Relaxed structures: AlP/GaP0.875Sb0.125 on GaP(110)

Each layer is strained to the substrate's lattice, and an alloy is one quasirandom cell.

A superlattice of the two layers (Al32Ga32P60Sb4), relaxed in r2SCAN:
128
Lattice="7.6863 0 0 0 10.87 0 0 0 31.2499" pbc="T T T"
Al 0.007 0.011 0.943
P 1.9 4.115 1.031
P 5.788 4.112 0.97
Al 3.834 5.435 0.971
Al 0.009 5.476 1.009
P 1.89 9.455 0.972
P 5.803 9.458 1.045
Al 3.842 10.737 1.136
P 7.683 1.337 2.902
Al 1.917 2.699 2.921
Al 5.77 2.716 2.893
P 3.847 6.786 2.918
Al 1.91 8.133 2.931
P 3.848 1.342 2.968
P 7.684 6.78 2.968
Al 5.777 8.139 2.982
Al 3.843 0.002 4.904
P 1.926 4.05 4.863
P 5.761 4.051 4.851
Al 0.001 5.407 4.879
Al 3.842 5.424 4.854
P 1.924 9.503 4.861
P 5.762 9.508 4.896
Al 0 10.866 4.858
P 0 1.346 6.8
P 3.842 1.35 6.831
Al 1.921 2.71 6.808
Al 5.764 2.71 6.802
P 0.001 6.774 6.806
P 3.842 6.775 6.797
Al 1.92 8.144 6.799
Al 5.765 8.14 6.814
P 1.92 4.064 8.742
P 5.765 4.063 8.741
Al 0 5.427 8.745
Al 3.842 5.427 8.74
P 1.92 9.494 8.741
P 5.765 9.496 8.742
Al 0 10.863 8.742
Al 3.842 10.859 8.753
P 0 1.347 10.683
P 3.841 1.35 10.68
Al 1.92 2.714 10.678
Al 5.764 2.714 10.683
P 0 6.777 10.68
P 3.841 6.776 10.681
Al 1.92 8.143 10.681
Al 5.765 8.138 10.669
P 1.92 4.064 12.616
P 5.764 4.064 12.626
Al -0.001 5.43 12.62
Al 3.842 5.431 12.627
P 1.92 9.495 12.621
P 5.765 9.498 12.59
Al 3.843 10.857 12.603
Al 7.685 10.861 12.622
P 3.846 1.343 14.527
Al 1.921 2.691 14.538
Al 5.764 8.157 14.524
P 7.681 1.34 14.565
Al 5.762 2.708 14.565
P 3.844 6.79 14.564
P 7.682 6.79 14.551
Al 1.92 8.151 14.567
P 5.761 9.518 16.441
Ga 0.003 0.008 16.523
Ga 3.838 0.015 16.468
P 1.923 4.056 16.45
P 5.759 4.06 16.503
Ga 0.009 5.398 16.459
Ga 3.828 5.415 16.491
P 1.923 9.514 16.505
Ga 5.774 8.029 18.251
P 0.025 1.403 18.444
P 3.818 1.413 18.363
Ga 1.915 2.787 18.422
P 0.023 6.745 18.368
P 3.816 6.754 18.423
Ga 1.904 8.144 18.424
Ga 5.771 2.74 18.468
Ga 3.702 0.003 20.201
Ga 0.118 0.135 20.417
P 1.899 4.132 20.385
P 5.791 4.126 20.395
Ga 3.847 5.461 20.415
Ga 7.684 5.506 20.37
P 1.879 9.469 20.381
Sb 5.788 9.461 20.356
Sb 3.835 1.367 22.348
P 0.031 1.404 22.402
Ga 5.892 2.849 22.37
Ga 1.814 2.881 22.384
P 0.019 6.772 22.389
P 3.821 6.765 22.402
Ga 1.923 8.171 22.382
Ga 5.759 8.07 22.5
Ga 0.013 0.023 24.35
Ga 3.824 5.427 24.343
P 1.904 4.111 24.358
P 5.785 4.112 24.357
Ga 0.021 5.455 24.351
P 1.902 9.481 24.362
P 5.792 9.481 24.372
Ga 3.843 10.781 24.452
Ga 5.786 8.038 26.201
P 0.022 1.397 26.287
P 3.824 1.4 26.268
Ga 5.775 2.742 26.302
Ga 1.916 2.771 26.286
P 0.024 6.758 26.281
P 3.823 6.765 26.285
Ga 1.899 8.141 26.299
Ga 3.701 0.03 28.136
P 5.788 4.115 28.243
Ga 0.001 5.483 28.248
P 1.884 9.482 28.246
Ga 0.12 0.144 28.275
P 1.905 4.119 28.255
Ga 3.848 5.455 28.265
Sb 5.782 9.478 28.296
Ga 5.89 2.849 30.224
Ga 1.923 8.162 30.231
P 0.038 1.413 30.259
Sb 3.827 1.374 30.291
Ga 1.816 2.905 30.277
P 0.028 6.75 30.266
P 3.814 6.746 30.26
Ga 5.761 8.042 30.415
